Relaxed structures from a DFT study of Mn on Zn's site at the intrinsic stacking fault on (111) in ZnTe (F-43m)

They can include metastable forms and reference structures, such as a clean host or a free molecule. Learned potentials proposed many of the starting structures, and made any amorphous part.

A guest at one site (MnTe96Zn95, net moment 5 μB), relaxed in r2SCAN:
192
Lattice="12.9704 -7.4884 0 0 14.9769 0 0 0 28.2747" pbc="T T T"
Zn 4.334 -0.006 0.003
Zn 2.162 3.757 0.003
Zn 12.961 7.482 0.003
Te 6.487 -3.745 2.631
Te 10.809 -3.744 2.63
Te 4.33 -0.004 2.646
Te 8.648 -0.001 2.631
Te 6.485 3.744 2.63
Te 10.808 3.744 2.631
Te 2.162 3.752 2.646
Te 0.001 7.49 2.631
Te 4.324 7.49 2.631
Te 8.646 7.487 2.631
Te 12.964 7.485 2.646
Te 2.162 11.233 2.63
Zn 8.648 -4.993 3.513
Zn 6.492 -1.252 3.521
Zn 2.162 -1.249 3.517
Zn 10.81 -1.248 3.513
Zn -0.001 2.497 3.516
Zn 4.325 2.497 3.517
Zn 8.647 2.495 3.513
Zn 2.162 6.248 3.521
Zn 6.484 6.24 3.513
Zn 10.803 6.237 3.521
Zn 0 9.986 3.513
Zn 4.324 9.986 3.513
Te 8.648 -4.993 6.16
Te 2.162 -1.249 6.164
Te 6.488 -1.25 6.166
Te 10.81 -1.248 6.16
Te 0 2.496 6.163
Te 4.324 2.496 6.164
Te 8.647 2.496 6.16
Te 2.162 6.243 6.166
Te 6.485 6.24 6.16
Te 10.807 6.239 6.166
Te 0 9.985 6.16
Te 4.324 9.985 6.16
Zn 10.809 -6.241 7.044
Zn 4.324 -2.497 7.044
Zn 8.65 -2.498 7.045
Zn 2.162 1.248 7.044
Zn 6.486 1.248 7.044
Zn 10.809 1.248 7.042
Zn 0 4.993 7.044
Zn 4.324 4.993 7.044
Zn 8.645 4.991 7.045
Zn 2.162 8.74 7.045
Zn 6.486 8.737 7.042
Zn 0 12.48 7.044
Te 10.809 -6.24 9.69
Te 4.324 -2.496 9.691
Te 8.648 -2.497 9.691
Te 2.162 1.248 9.69
Te 6.486 1.248 9.691
Te 10.809 1.248 9.688
Te 0 4.992 9.69
Te 4.324 4.992 9.69
Te 8.646 4.992 9.691
Te 2.162 8.738 9.691
Te 6.486 8.736 9.688
Te 0 12.48 9.691
Zn 6.486 -3.745 10.576
Zn 10.81 -3.745 10.578
Zn 0.001 0 10.577
Zn 4.324 0 10.577
Zn 8.648 0 10.576
Zn 2.162 3.744 10.577
Zn 6.485 3.744 10.578
Zn 10.809 3.744 10.576
Zn 0 7.489 10.576
Zn 4.324 7.489 10.576
Zn 8.647 7.489 10.576
Zn 2.162 11.233 10.578
Te 6.485 -3.745 13.232
Te 10.809 -3.744 13.233
Te 0.001 0 13.233
Te 4.324 0 13.233
Te 8.647 0.001 13.232
Te 2.162 3.744 13.233
Te 6.486 3.744 13.234
Te 10.81 3.743 13.232
Te -0.001 7.488 13.232
Te 4.325 7.488 13.232
Te 8.647 7.489 13.232
Te 2.162 11.232 13.234
Zn 10.809 -6.241 14.124
Zn 4.324 -2.496 14.124
Zn 8.646 -2.496 14.122
Zn 2.162 1.248 14.125
Zn 6.485 1.247 14.124
Zn 10.809 1.248 14.125
Zn 0 4.992 14.124
Zn 4.323 4.992 14.124
Zn 8.649 4.993 14.122
Zn 2.162 8.734 14.122
Zn 6.485 8.736 14.125
Zn 0 12.48 14.124
Te 10.81 -6.24 16.778
Te 4.323 -2.496 16.778
Te 8.643 -2.494 16.775
Te 2.162 1.248 16.78
Te 6.485 1.248 16.778
Te 10.809 1.248 16.78
Te 0 4.992 16.778
Te 4.324 4.992 16.778
Te 8.652 4.995 16.775
Te 2.162 8.732 16.775
Te 6.486 8.736 16.78
Te 0.001 12.481 16.778
Zn 6.484 -3.744 17.666
Zn 10.805 -3.742 17.657
Zn 0 0 17.666
Zn 4.324 0 17.666
Zn 8.646 0.001 17.665
Zn 2.162 3.744 17.666
Zn 6.49 3.747 17.657
Zn 10.811 3.744 17.666
Zn 0 7.487 17.665
Zn 4.325 7.487 17.666
Zn 8.648 7.49 17.665
Zn 2.162 11.227 17.657
Te 6.483 -3.743 20.311
Te 10.799 -3.738 20.3
Te 0.001 0 20.312
Te 4.323 0 20.312
Te 8.645 0.002 20.311
Te 2.162 3.743 20.312
Te 6.496 3.75 20.3
Te 10.812 3.745 20.311
Te 0 7.486 20.311
Te 4.324 7.486 20.311
Te 8.649 7.49 20.311
Te 2.162 11.221 20.3
Zn 8.645 -4.991 21.193
Zn 12.958 -4.985 21.176
Zn 6.485 -1.247 21.195
Zn 10.807 -1.246 21.193
Zn 4.336 2.503 21.177
Zn 8.65 2.497 21.193
Zn 2.162 6.239 21.195
Zn 6.488 6.242 21.193
Zn 10.81 6.241 21.195
Zn 0 9.981 21.193
Zn 4.324 9.982 21.193
Zn 2.162 13.714 21.177
Te 12.92 -4.963 23.821
Te 6.483 -1.247 23.843
Te 10.799 -1.24 23.841
Te 4.374 2.526 23.821
Te 8.659 2.501 23.841
Te 2.162 6.238 23.843
Te 6.496 6.248 23.841
Te 10.812 6.242 23.843
Te -0.001 9.972 23.841
Te 4.325 9.972 23.841
Te 8.635 9.99 23.841
Te 2.162 13.67 23.822
Zn 8.644 -2.494 24.727
Zn 12.959 -2.479 24.726
Mn 2.162 1.248 24.728
Zn 6.506 1.25 24.726
Zn 10.809 1.248 24.729
Zn 4.336 5.01 24.726
Zn 8.652 4.994 24.727
Zn 12.962 4.973 24.726
Zn 2.162 8.732 24.728
Zn 6.486 8.736 24.729
Zn 10.788 8.739 24.726
Zn 4.333 12.462 24.726
Te 10.809 -6.241 27.374
Te 4.324 -2.496 27.374
Te 8.647 -2.496 27.374
Te 2.162 1.248 27.439
Te 6.486 1.248 27.374
Te 10.809 1.248 27.376
Te 0.001 4.993 27.374
Te 4.324 4.992 27.374
Te 8.648 4.993 27.375
Te 2.162 8.736 27.375
Te 6.486 8.737 27.376
Te 0 12.481 27.374
Zn 6.485 -3.744 28.258
Zn 10.809 -3.744 28.257
Zn 8.647 0 28.258
Zn 6.486 3.744 28.257
Zn 10.81 3.744 28.258
Zn 0 7.488 28.258
Zn 4.324 7.488 28.258
Zn 8.648 7.489 28.258
Zn 2.162 11.233 28.257

A guest at one site (MnTe96Zn95, net moment 5 μB), relaxed in r2SCAN:
192
Lattice="12.9704 -7.4884 0 0 14.9769 0 0 0 28.2747" pbc="T T T"
Te 6.485 -3.744 2.627
Te 10.809 -3.745 2.63
Te 0 0 2.629
Te 4.323 0 2.629
Te 8.646 0 2.627
Te 2.162 3.744 2.629
Te 6.484 3.744 2.63
Te 10.809 3.744 2.627
Te 0 7.488 2.627
Te 4.323 7.488 2.627
Te 8.647 7.489 2.627
Te 2.162 11.234 2.63
Zn 8.646 -4.992 3.509
Zn 2.162 -1.247 3.513
Zn 6.485 -1.248 3.51
Zn 10.808 -1.248 3.509
Zn 0.001 2.496 3.513
Zn 4.322 2.496 3.513
Zn 8.647 2.497 3.509
Zn 2.162 6.241 3.51
Zn 6.486 6.241 3.509
Zn 10.808 6.24 3.51
Zn 0 9.984 3.509
Zn 4.323 9.984 3.509
Te 8.645 -4.991 6.155
Te 2.162 -1.247 6.16
Te 6.485 -1.248 6.157
Te 10.807 -1.247 6.155
Te 0.001 2.495 6.16
Te 4.322 2.495 6.16
Te 8.648 2.497 6.155
Te 2.162 6.24 6.157
Te 6.487 6.241 6.155
Te 10.809 6.24 6.157
Te 0 9.982 6.155
Te 4.323 9.982 6.155
Zn 10.806 -6.239 7.035
Zn 8.646 -2.496 7.04
Zn 12.968 -2.495 7.036
Zn 6.487 1.25 7.036
Zn 10.809 1.248 7.038
Zn 4.326 4.993 7.036
Zn 8.648 4.993 7.04
Zn 2.162 8.736 7.04
Zn 6.485 8.737 7.038
Zn 0 12.478 7.035
Zn 4.323 12.478 7.036
Zn 2.162 1.248 7.051
Te 10.802 -6.237 9.681
Te 8.646 -2.496 9.687
Te 12.965 -2.492 9.681
Te 2.162 1.248 9.698
Te 10.809 1.248 9.684
Te 6.491 1.251 9.681
Te 4.329 4.996 9.681
Te 8.647 4.993 9.687
Te 2.162 8.736 9.687
Te 6.485 8.736 9.684
Te 0 12.474 9.681
Te 4.324 12.474 9.681
Zn 6.486 -3.746 10.574
Zn 10.808 -3.744 10.577
Zn 4.336 -0.007 10.559
Zn 8.649 0 10.574
Zn 6.486 3.745 10.576
Zn 10.808 3.742 10.574
Zn 2.162 3.759 10.56
Zn -0.001 7.49 10.574
Zn 4.325 7.49 10.574
Zn 8.645 7.488 10.574
Zn 12.957 7.481 10.559
Zn 2.162 11.231 10.576
Te 10.812 -3.746 13.233
Te 4.378 -0.031 13.211
Te 8.66 -0.005 13.231
Te 12.968 0.014 13.231
Te 6.482 3.742 13.233
Te 10.797 3.735 13.231
Te 2.162 3.806 13.212
Te 4.326 7.502 13.231
Te 8.634 7.483 13.231
Te 12.917 7.457 13.211
Te 2.162 11.237 13.233
Te 6.496 11.223 13.231
Zn 8.651 -2.499 14.126
Zn 12.962 -2.475 14.126
Mn 2.162 1.248 14.122
Zn 6.508 1.245 14.126
Zn 10.809 1.248 14.13
Zn 4.332 5.013 14.126
Zn 8.642 4.99 14.126
Zn 12.956 4.974 14.126
Zn 2.162 8.741 14.126
Zn 6.485 8.736 14.13
Zn 10.787 8.733 14.126
Zn 4.337 12.463 14.126
Te 10.808 -6.242 16.781
Te 4.325 -2.496 16.782
Te 8.648 -2.496 16.781
Te 2.162 1.248 16.84
Te 6.486 1.247 16.782
Te 10.809 1.248 16.783
Te 0.001 4.993 16.781
Te 4.323 4.993 16.781
Te 8.647 4.992 16.781
Te 2.162 8.737 16.781
Te 6.485 8.737 16.783
Te -0.001 12.481 16.782
Zn 6.486 -3.744 17.669
Zn 10.809 -3.745 17.668
Zn 4.333 -0.006 17.688
Zn 8.647 0 17.669
Zn 6.485 3.744 17.668
Zn 10.809 3.744 17.669
Zn 2.162 3.756 17.688
Zn 0.001 7.489 17.669
Zn 4.323 7.489 17.669
Zn 8.647 7.488 17.669
Zn 12.961 7.483 17.687
Zn 2.162 11.233 17.668
Te 6.487 -3.745 20.315
Te 10.809 -3.745 20.314
Te 4.33 -0.004 20.329
Te 8.648 -0.001 20.315
Te 6.485 3.744 20.314
Te 10.807 3.744 20.315
Te 2.162 3.751 20.329
Te 0.001 7.49 20.315
Te 4.323 7.49 20.315
Te 8.646 7.487 20.315
Te 12.965 7.485 20.329
Te 2.162 11.233 20.314
Zn 8.648 -4.993 21.197
Zn 6.491 -1.252 21.205
Zn 2.162 -1.249 21.201
Zn 10.81 -1.248 21.197
Zn -0.001 2.497 21.2
Zn 4.325 2.497 21.2
Zn 8.646 2.495 21.197
Zn 2.162 6.247 21.205
Zn 6.484 6.24 21.197
Zn 10.803 6.237 21.205
Zn 0 9.986 21.197
Zn 4.324 9.986 21.197
Te 8.648 -4.993 23.844
Te 2.162 -1.249 23.847
Te 10.809 -1.248 23.844
Te 0 2.496 23.847
Te 4.324 2.496 23.847
Te 8.646 2.496 23.844
Te 6.485 6.24 23.844
Te 0 9.985 23.844
Te 4.324 9.985 23.844
Te 6.488 -1.25 23.85
Te 2.162 6.243 23.85
Te 10.806 6.239 23.85
Zn 10.808 -6.241 24.728
Zn 4.324 -2.496 24.728
Zn 8.65 -2.498 24.729
Zn 2.162 1.248 24.728
Zn 6.486 1.248 24.728
Zn 10.809 1.248 24.726
Zn 0 4.993 24.728
Zn 4.324 4.993 24.728
Zn 8.644 4.991 24.729
Zn 2.162 8.74 24.729
Zn 6.485 8.737 24.726
Zn 0 12.48 24.728
Te 10.809 -6.241 27.375
Te 4.323 -2.496 27.375
Te 8.648 -2.497 27.375
Te 2.162 1.248 27.375
Te 6.485 1.248 27.375
Te 10.809 1.248 27.373
Te 0 4.992 27.375
Te 4.323 4.992 27.375
Te 8.645 4.991 27.375
Te 2.162 8.738 27.376
Te 6.485 8.736 27.373
Te 0 12.481 27.375
Zn 6.485 -3.744 28.255
Zn 10.81 -3.745 28.258
Zn 0 0 28.257
Zn 4.323 0 28.257
Zn 8.647 0 28.256
Zn 2.162 3.744 28.257
Zn 6.484 3.744 28.258
Zn 10.808 3.744 28.255
Zn 0 7.489 28.255
Zn 4.324 7.489 28.256
Zn 8.647 7.488 28.255
Zn 2.162 11.234 28.258

A guest at one site (MnTe96Zn95, net moment 5 μB), relaxed in r2SCAN:
192
Lattice="12.9704 -7.4884 0 0 14.9769 0 0 0 28.2747" pbc="T T T"
Te 6.481 -3.742 2.624
Te 10.809 -3.745 2.627
Te 0 0 2.629
Te 4.323 0 2.627
Te 8.647 0 2.629
Te 2.162 3.743 2.627
Te 6.49 3.747 2.624
Te 10.81 3.744 2.627
Te 0 7.483 2.624
Te 4.324 7.488 2.629
Te 8.648 7.489 2.627
Te 2.161 11.233 2.627
Zn 8.643 -4.99 3.501
Zn 2.162 -1.248 3.511
Zn 6.484 -1.247 3.51
Zn 10.809 -1.25 3.51
Zn 0 2.496 3.511
Zn 4.328 2.499 3.501
Zn 8.649 2.496 3.51
Zn 2.162 6.239 3.51
Zn 6.487 6.241 3.51
Zn 10.809 6.24 3.511
Zn 0 9.979 3.501
Zn 4.322 9.985 3.51
Te 8.637 -4.987 6.146
Te 4.334 2.502 6.146
Te 0 9.973 6.146
Te 10.809 -1.251 6.158
Te 2.162 -1.248 6.158
Te 6.483 -1.246 6.158
Te 0 2.495 6.158
Te 8.65 2.497 6.158
Te 2.162 6.237 6.158
Te 6.488 6.242 6.158
Te 10.809 6.241 6.158
Te 4.321 9.986 6.158
Zn 10.796 -6.233 7.023
Zn 4.323 -2.496 7.043
Zn 8.645 -2.495 7.039
Zn 6.488 1.249 7.039
Zn 10.809 1.245 7.039
Zn 2.175 1.255 7.023
Zn 0.001 4.991 7.043
Zn 4.327 4.994 7.039
Zn 8.648 4.993 7.043
Zn 2.162 8.733 7.039
Zn 6.483 8.738 7.039
Zn 0 12.466 7.023
Te 10.759 -6.212 9.667
Te 4.32 -2.495 9.69
Te 8.636 -2.488 9.686
Te 10.808 1.234 9.686
Te 2.212 1.277 9.667
Te 6.498 1.254 9.686
Te 0 4.988 9.69
Te 4.335 5 9.686
Te 8.651 4.994 9.69
Te 2.163 8.723 9.686
Te 6.473 8.742 9.686
Te 0 12.423 9.667
Zn 6.481 -3.742 10.579
Zn 10.796 -3.728 10.577
Mn 0 0 10.582
Zn 4.345 0.003 10.577
Zn 8.647 0 10.579
Zn 6.49 3.747 10.579
Zn 10.802 3.724 10.577
Zn 2.175 3.761 10.577
Zn 0 7.483 10.578
Zn 4.324 7.488 10.579
Zn 8.626 7.492 10.577
Zn 2.169 11.213 10.577
Te 6.485 -3.744 13.235
Te 10.808 -3.745 13.234
Te 4.324 0.001 13.234
Te 8.647 0 13.235
Te 2.163 3.744 13.234
Te 6.486 3.744 13.235
Te 10.81 3.743 13.234
Te 0 7.488 13.235
Te 4.324 7.488 13.235
Te 8.647 7.489 13.234
Te 2.161 11.232 13.234
Te 0 0 13.297
Zn 10.799 -6.235 14.147
Zn 4.323 -2.496 14.127
Zn 8.647 -2.496 14.127
Zn 6.485 1.247 14.127
Zn 10.808 1.248 14.127
Zn 2.172 1.254 14.147
Zn 0 4.992 14.127
Zn 4.323 4.992 14.127
Zn 8.647 4.992 14.127
Zn 2.162 8.736 14.127
Zn 6.485 8.736 14.127
Zn 0 12.468 14.147
Te 10.804 -6.237 16.797
Te 4.323 -2.496 16.782
Te 8.647 -2.496 16.782
Te 6.487 1.248 16.782
Te 10.809 1.247 16.782
Te 2.168 1.251 16.798
Te 0 4.991 16.782
Te 4.325 4.993 16.782
Te 8.648 4.992 16.782
Te 2.162 8.736 16.782
Te 6.485 8.737 16.782
Te 0 12.474 16.797
Zn 6.485 -3.744 17.669
Zn 10.808 -3.739 17.675
Zn 0 0 17.669
Zn 4.329 -0.001 17.675
Zn 8.647 0 17.669
Zn 2.163 3.749 17.675
Zn 6.486 3.745 17.669
Zn 10.806 3.741 17.675
Zn 0.001 7.488 17.669
Zn 4.324 7.488 17.669
Zn 8.643 7.487 17.675
Zn 2.166 11.229 17.675
Te 6.486 -3.745 20.315
Te 10.809 -3.742 20.319
Te 0 0 20.316
Te 4.326 -0.001 20.319
Te 8.647 0 20.315
Te 2.162 3.746 20.319
Te 6.485 3.744 20.315
Te 10.807 3.743 20.319
Te 0 7.489 20.315
Te 4.324 7.488 20.315
Te 8.646 7.487 20.319
Te 2.164 11.231 20.319
Zn 8.647 -4.992 21.198
Zn 2.162 -1.248 21.198
Zn 6.487 -1.249 21.199
Zn 10.809 -1.246 21.199
Zn 0 2.496 21.198
Zn 4.324 2.496 21.198
Zn 8.646 2.495 21.199
Zn 2.162 6.242 21.199
Zn 6.484 6.239 21.199
Zn 10.809 6.24 21.198
Zn 0 9.984 21.198
Zn 4.326 9.984 21.199
Te 8.647 -4.992 23.845
Te 2.162 -1.248 23.844
Te 6.486 -1.249 23.845
Te 10.809 -1.247 23.845
Te 0 2.496 23.844
Te 4.324 2.496 23.845
Te 8.647 2.496 23.845
Te 2.162 6.241 23.845
Te 6.485 6.24 23.845
Te 10.809 6.24 23.844
Te 0 9.984 23.845
Te 4.325 9.984 23.845
Zn 10.809 -6.24 24.726
Zn 4.324 -2.496 24.725
Zn 8.648 -2.496 24.727
Zn 2.162 1.248 24.726
Zn 6.485 1.248 24.727
Zn 10.809 1.249 24.727
Zn 0 4.992 24.725
Zn 4.323 4.992 24.727
Zn 8.648 4.992 24.725
Zn 2.162 8.737 24.727
Zn 6.486 8.736 24.727
Zn 0 12.481 24.726
Te 10.809 -6.241 27.373
Te 4.323 -2.496 27.371
Te 8.647 -2.496 27.374
Te 2.162 1.248 27.373
Te 6.486 1.248 27.374
Te 10.809 1.248 27.374
Te 0 4.991 27.371
Te 4.324 4.992 27.374
Te 8.648 4.993 27.371
Te 2.162 8.736 27.374
Te 6.485 8.736 27.374
Te 0 12.481 27.373
Zn 6.484 -3.743 28.253
Zn 10.809 -3.744 28.255
Zn 0 0 28.256
Zn 4.324 0 28.255
Zn 8.647 0 28.257
Zn 2.162 3.744 28.255
Zn 6.487 3.745 28.253
Zn 10.809 3.745 28.255
Zn 0 7.487 28.253
Zn 4.324 7.488 28.257
Zn 8.648 7.488 28.255
Zn 2.162 11.233 28.255

A guest at one site (MnTe96Zn95, net moment 5 μB), relaxed in r2SCAN:
192
Lattice="12.9704 -7.4884 0 0 14.9769 0 0 0 28.2747" pbc="T T T"
Te 6.487 -3.745 2.631
Te 10.809 -3.744 2.631
Te 0 0 2.63
Te 4.324 0 2.631
Te 8.647 0 2.628
Te 2.162 3.744 2.631
Te 6.484 3.743 2.631
Te 10.809 3.744 2.631
Te 0 7.49 2.631
Te 4.324 7.488 2.628
Te 8.647 7.488 2.631
Te 2.162 11.233 2.631
Zn 8.648 -4.993 3.514
Zn 2.162 -1.248 3.513
Zn 6.486 -1.248 3.511
Zn 10.809 -1.248 3.511
Zn 0 2.496 3.513
Zn 4.323 2.495 3.514
Zn 8.647 2.496 3.511
Zn 2.162 6.241 3.511
Zn 6.485 6.24 3.511
Zn 10.809 6.24 3.513
Zn 0 9.986 3.514
Zn 4.324 9.984 3.511
Te 8.648 -4.993 6.16
Te 2.162 -1.248 6.16
Te 6.486 -1.248 6.157
Te 10.809 -1.248 6.157
Te 0 2.496 6.16
Te 4.323 2.495 6.16
Te 8.647 2.496 6.157
Te 2.162 6.24 6.157
Te 6.485 6.24 6.157
Te 10.809 6.24 6.16
Te 0 9.986 6.16
Te 4.324 9.984 6.157
Zn 10.81 -6.241 7.044
Zn 4.324 -2.497 7.038
Zn 8.647 -2.496 7.039
Zn 2.161 1.247 7.044
Zn 6.486 1.248 7.039
Zn 10.809 1.247 7.039
Zn 0 4.993 7.038
Zn 4.324 4.992 7.039
Zn 8.647 4.992 7.038
Zn 2.162 8.736 7.039
Zn 6.485 8.737 7.039
Zn 0 12.482 7.044
Te 10.81 -6.241 9.69
Te 4.325 -2.497 9.684
Te 8.646 -2.496 9.685
Te 2.161 1.247 9.69
Te 6.487 1.249 9.686
Te 10.809 1.247 9.686
Te 0 4.993 9.684
Te 4.325 4.993 9.685
Te 8.646 4.991 9.684
Te 2.162 8.735 9.686
Te 6.484 8.737 9.685
Te 0 12.482 9.69
Zn 6.486 -3.744 10.575
Zn 10.809 -3.742 10.57
Zn 0.001 0 10.586
Zn 4.326 -0.001 10.57
Zn 8.647 0 10.573
Zn 2.163 3.747 10.57
Zn 6.486 3.744 10.575
Zn 10.807 3.743 10.57
Zn 0 7.488 10.575
Zn 4.324 7.488 10.573
Zn 8.645 7.487 10.57
Zn 2.164 11.231 10.57
Te 6.486 -3.745 13.231
Te 10.809 -3.737 13.225
Te 0 0 13.242
Te 4.33 -0.004 13.225
Te 8.647 0 13.229
Te 6.484 3.743 13.231
Te 10.803 3.74 13.226
Te 2.162 3.751 13.226
Te 0 7.489 13.231
Te 4.324 7.488 13.229
Te 8.641 7.485 13.225
Te 2.168 11.229 13.225
Zn 10.796 -6.233 14.108
Zn 4.325 -2.497 14.125
Zn 8.646 -2.495 14.123
Zn 6.487 1.248 14.123
Zn 10.808 1.246 14.124
Zn 2.175 1.255 14.108
Zn 0 4.994 14.125
Zn 4.324 4.994 14.123
Zn 8.645 4.991 14.125
Zn 2.163 8.735 14.123
Zn 6.483 8.736 14.123
Zn 0 12.465 14.108
Te 10.754 -6.209 16.759
Te 4.321 -2.495 16.78
Te 8.637 -2.487 16.778
Te 10.807 1.234 16.779
Te 2.218 1.28 16.759
Te 6.499 1.253 16.778
Te 0 4.989 16.78
Te 4.334 5.001 16.778
Te 8.65 4.994 16.78
Te 2.165 8.723 16.778
Te 6.473 8.741 16.778
Te 0 12.417 16.759
Zn 6.482 -3.742 17.668
Zn 10.797 -3.725 17.669
Mn 0.001 0 17.657
Zn 4.347 0.001 17.669
Zn 8.647 0 17.672
Zn 6.489 3.746 17.668
Zn 10.799 3.724 17.668
Zn 2.175 3.763 17.668
Zn 0.001 7.484 17.668
Zn 4.324 7.488 17.672
Zn 8.625 7.49 17.668
Zn 2.172 11.212 17.669
Te 6.485 -3.744 20.314
Te 10.809 -3.744 20.315
Te 4.324 -0.001 20.315
Te 8.647 0 20.317
Te 2.162 3.745 20.315
Te 6.486 3.744 20.314
Te 10.809 3.744 20.315
Te 0 7.488 20.314
Te 4.324 7.488 20.317
Te 8.647 7.488 20.315
Te 2.163 11.233 20.315
Te 0 0 20.372
Zn 8.647 -4.992 21.196
Zn 2.171 -1.253 21.216
Zn 6.485 -1.248 21.198
Zn 10.809 -1.248 21.198
Zn 0.001 2.506 21.216
Zn 4.324 2.496 21.196
Zn 8.648 2.496 21.198
Zn 2.162 6.24 21.198
Zn 6.486 6.24 21.198
Zn 10.8 6.235 21.216
Zn 0.001 9.984 21.196
Zn 4.324 9.985 21.198
Te 8.648 -4.993 23.844
Te 6.486 -1.249 23.846
Te 10.81 -1.247 23.846
Te 4.324 2.496 23.844
Te 8.646 2.496 23.846
Te 2.162 6.242 23.846
Te 6.485 6.239 23.846
Te 0 9.985 23.844
Te 4.325 9.984 23.846
Te 2.168 -1.252 23.859
Te 0 2.503 23.859
Te 10.803 6.237 23.859
Zn 10.808 -6.24 24.731
Zn 4.33 -2.499 24.736
Zn 8.649 -2.497 24.727
Zn 2.163 1.249 24.731
Zn 6.485 1.247 24.727
Zn 10.809 1.249 24.727
Zn 0.001 4.999 24.736
Zn 4.323 4.992 24.727
Zn 8.642 4.989 24.736
Zn 2.163 8.738 24.727
Zn 6.487 8.735 24.727
Zn 0.001 12.479 24.731
Te 10.809 -6.24 27.378
Te 4.326 -2.498 27.381
Te 8.648 -2.497 27.375
Te 2.163 1.248 27.378
Te 6.485 1.247 27.375
Te 10.809 1.249 27.375
Te 0 4.995 27.381
Te 4.323 4.992 27.375
Te 8.645 4.991 27.381
Te 2.162 8.737 27.375
Te 6.486 8.736 27.375
Te 0 12.48 27.378
Zn 6.488 -3.746 28.259
Zn 10.809 -3.744 28.259
Zn 0 0 28.258
Zn 4.324 0 28.259
Zn 8.647 0 28.256
Zn 2.162 3.745 28.259
Zn 6.483 3.743 28.26
Zn 10.809 3.744 28.259
Zn 0 7.491 28.26
Zn 4.324 7.488 28.256
Zn 8.647 7.488 28.259
Zn 2.162 11.232 28.259
